Relaxed surfaces of InSSe2Zr (P-3m1)

Miller indices refer to the conventional cell with roughly a = 3.8 Å, c = 20.5 Å. A slab's termination, or an adsorbate's site, needn't be the most stable one. Unless it was free, the lattice is the bulk crystal's, which may come from another functional.

A (0001) slab (2 In, 2 S, 4 Se and 2 Zr atoms), relaxed in r2SCAN+D3(BJ) with the first 4 atoms held:
10
Lattice="3.8165 0 0 -1.9083 3.3052 0 0 0 32.4662" pbc="T T F"
S 0 2.203 12.686
Se 1.908 1.102 15.711
Zr 0 0 17.264
Se 0 2.203 18.817
S 1.908 1.102 7.499
In 0 0 8.701
In 0 0 11.487
Se 1.908 1.102 21.86
Zr 0 0 23.413
Se 0 2.203 24.967

A (0001) slab (2 In, 2 S, 4 Se and 2 Zr atoms), relaxed in r2SCAN+D3(BJ):
10
Lattice="3.8165 0 0 -1.9083 3.3052 0 0 0 32.4475" pbc="T T F"
Se 1.908 1.102 7.5
Zr 0 0 9.054
Se 0 2.203 10.606
S 1.908 1.102 13.631
In 0 0 14.83
In 0 0 17.618
S 0 2.203 18.817
Se 1.908 1.102 21.842
Zr 0 0 23.393
Se 0 2.203 24.948
